Relaxed structures: P6/mmm YSi2(11-20) on F-43m GaAs(111)B

2 cells of YSi2(11-20) on 4 of GaAs(111)B, with [1-101] along [10-1]; the film is strained by +0.5% and −1.8% in the plane and +1.4% along its normal. The learned potential PET-MAD placed the film on the substrate, for up to three pairs of terminations. DFT then relaxed up to 6 Å on each side of the interface, with the rest of the substrate held and the rest of the film rigid, and the same atoms of each slab alone.

The interface (28 As, 28 Ga, 24 Si and 12 Y atoms), relaxed in r2SCAN+rVV10:
92
Lattice="7.9899 0 0 -3.9949 6.9194 0 0 0 46.08" pbc="T T F"
Ga 3.992 2.481 6.575
Ga -2.154 5.673 6.575
Ga 2.153 5.671 6.571
As -0.003 0.291 6.659
As -1.746 3.308 6.657
As 1.741 3.31 6.656
As 0 6.915 6.719
Ga 0.002 0.004 9.14
Ga -1.991 3.454 9.14
Ga 1.993 3.455 9.137
Ga 0.003 6.918 9.215
As 1.993 1.155 10.004
As 6.001 1.155 10.005
As 0.002 4.604 10.004
As 3.996 4.611 9.994
Ga 1.998 1.153 12.441
Ga 5.992 1.153 12.441
Ga 0 4.613 12.441
Ga 3.995 4.613 12.441
As 0 2.307 13.257
As 3.995 2.307 13.257
As -1.998 5.766 13.257
As 1.998 5.766 13.257
Ga 0 2.307 15.703
Ga 3.995 2.307 15.703
Ga -1.998 5.766 15.703
Ga 1.998 5.766 15.703
As 0 0 16.519
As 3.995 0 16.519
As -1.997 3.46 16.519
As 1.997 3.46 16.519
Ga 0 0 18.965
Ga 3.995 0 18.965
Ga -1.997 3.46 18.965
Ga 1.997 3.46 18.965
As 1.998 1.153 19.78
As 5.992 1.153 19.78
As 0 4.613 19.78
As 3.995 4.613 19.78
Ga 1.998 1.153 22.227
Ga 5.992 1.153 22.227
Ga 0 4.613 22.227
Ga 3.995 4.613 22.227
As -0.016 2.31 23.037
As 4.007 2.306 22.958
As -1.997 5.78 23.081
As 1.998 5.756 23.078
Ga 4.105 2.342 25.356
Ga -0.122 2.295 25.482
Ga -2.071 5.811 25.553
Ga 2.064 5.775 25.554
As 2.01 3.346 26.142
As 4.035 0.055 26.283
As 5.95 3.53 26.445
As -0.036 0.064 26.487
Ga 2.474 2.427 28.376
Si 4.492 0.831 28.588
Si -1.524 6.65 29.221
Si 0.332 3.528 29.307
Y 5.363 3.891 29.325
Si 2.425 4.798 29.297
Y 7.55 0.586 29.356
Si 5.394 1.656 31.248
Si -2.469 6.39 31.342
Si -0.557 2.866 31.369
Si 3.5 5.191 31.363
Y 0.478 5.782 31.4
Y 2.448 2.35 31.46
Si 2.525 0.062 33.381
Y 7.504 0.617 33.389
Si 4.545 1.186 33.37
Si 0.498 3.527 33.382
Y 5.499 4.06 33.388
Si 2.503 4.644 33.392
Si 5.525 1.775 35.396
Y 2.53 2.353 35.378
Si -0.466 2.927 35.4
Si 3.527 5.235 35.396
Y 0.533 5.813 35.378
Si -2.464 6.387 35.4
Si 2.497 0.031 37.437
Si 4.557 1.216 37.434
Si 0.499 3.491 37.437
Si 2.56 4.676 37.434
Y 7.524 0.623 37.459
Y 5.526 4.082 37.459
Y 2.528 2.353 39.253
Y 0.53 5.813 39.253
Si 5.481 1.747 39.529
Si -0.422 2.955 39.536
Si 3.484 5.207 39.529
Si -2.42 6.415 39.536

The strained slab of P6/mmm YSi2(11-20) alone (24 Si and 12 Y atoms), relaxed in r2SCAN+rVV10:
36
Lattice="7.9899 0 0 -3.9949 6.9194 0 0 0 24" pbc="T T F"
Si 4.494 1.26 6.867
Si 0.483 3.441 6.866
Si 2.497 4.72 6.867
Si -1.515 6.901 6.866
Y 7.482 0.621 7.154
Y 5.485 4.08 7.154
Si 5.464 1.76 8.965
Y 2.488 2.35 8.986
Si -0.487 2.94 8.964
Si 3.467 5.22 8.965
Y 0.491 5.81 8.986
Si -2.484 6.4 8.964
Si 2.485 0.062 10.994
Y 7.481 0.62 11.017
Si 4.484 1.177 10.992
Si 0.488 3.522 10.994
Y 5.484 4.08 11.017
Si 2.487 4.637 10.991
Si 5.482 1.773 13.009
Y 2.488 2.351 12.991
Si -0.508 2.925 13.012
Si 3.485 5.233 13.009
Y 0.49 5.81 12.991
Si -2.506 6.385 13.012
Si 2.455 0.029 15.049
Si 4.515 1.214 15.046
Si 0.457 3.489 15.049
Si 2.517 4.674 15.046
Y 7.482 0.621 15.071
Y 5.484 4.08 15.071
Y 2.486 2.351 16.865
Y 0.488 5.811 16.865
Si 5.439 1.745 17.142
Si -0.465 2.953 17.149
Si 3.442 5.205 17.142
Si -2.462 6.412 17.149

The interface (28 As, 28 Ga, 24 Si and 12 Y atoms), relaxed in r2SCAN+rVV10:
92
Lattice="7.9899 0 0 -3.9949 6.9194 0 0 0 48" pbc="T T F"
As -2.003 5.761 6.799
Ga -2.003 3.704 8.357
Ga -3.782 6.794 8.366
Ga -0.223 6.79 8.368
As 5.984 1.148 8.886
Ga 1.994 3.463 9.241
As 1.994 1.129 9.505
As -0.03 4.619 9.506
As 4.017 4.624 9.509
Ga 5.992 1.155 11.603
Ga 1.997 1.166 11.927
Ga 0.011 4.606 11.927
Ga 3.985 4.607 11.93
As 0 2.307 12.661
As 3.995 2.307 12.661
As -1.998 5.766 12.661
As 1.998 5.766 12.661
Ga 0 2.307 15.108
Ga 3.995 2.307 15.108
Ga -1.998 5.766 15.108
Ga 1.998 5.766 15.108
As 0 0 15.923
As 3.995 0 15.923
As -1.997 3.46 15.923
As 1.997 3.46 15.923
Ga 0 0 18.37
Ga 3.995 0 18.37
Ga -1.997 3.46 18.37
Ga 1.997 3.46 18.37
As 1.998 1.153 19.185
As 5.992 1.153 19.185
As 0 4.613 19.185
As 3.995 4.613 19.185
Ga 1.998 1.153 21.631
Ga 5.992 1.153 21.631
Ga 0 4.613 21.631
Ga 3.995 4.613 21.631
As 0 2.307 22.447
As 3.995 2.307 22.447
As -1.998 5.766 22.447
As 1.998 5.766 22.447
Ga 3.989 2.142 24.895
Ga 0.015 2.315 24.894
Ga -1.89 5.785 24.921
Ga 1.875 5.871 24.887
As 2.041 3.516 25.58
As 4.005 6.897 25.634
As 5.956 3.407 25.652
As -0.018 6.901 26.022
Ga 1.83 3.595 27.98
Ga 6.034 3.187 28.071
Ga -3.967 6.907 28.055
As 1.97 1.247 28.902
As 4.035 4.516 28.885
As 5.81 0.785 28.983
Ga -0.168 4.312 29.236
Si 0.922 2.497 30.676
Si -1.068 6.022 30.775
Si 6.966 1.205 31.04
Y 3.902 1.836 31.078
Si 4.995 4.702 31.059
Y 1.899 5.323 31.073
Si 1.777 2.919 32.866
Si -0.188 6.401 32.931
Si 5.825 0.653 33.004
Y -1.132 3.555 33.028
Si 3.793 4.123 32.984
Y 0.88 0.08 33.057
Si 6.893 1.253 34.989
Y 3.857 1.802 34.994
Si 0.91 2.391 34.992
Si 4.874 4.697 34.98
Y 1.858 5.261 35.018
Si -1.111 5.826 35.011
Y 0.895 0.081 36.997
Si 5.888 0.655 37.018
Si 1.892 2.963 37.014
Y -1.103 3.541 36.997
Si 3.891 4.115 37.018
Si -0.105 6.423 37.014
Si 6.854 1.219 39.055
Y 3.891 1.811 39.077
Si 0.925 2.405 39.052
Si 4.857 4.679 39.055
Y 1.894 5.271 39.077
Si -1.073 5.864 39.052
Y 0.893 0.082 40.871
Y -1.105 3.541 40.871
Si 1.849 2.935 41.148
Si -0.149 6.395 41.148
Si 5.932 0.683 41.155
Si 3.935 4.143 41.155
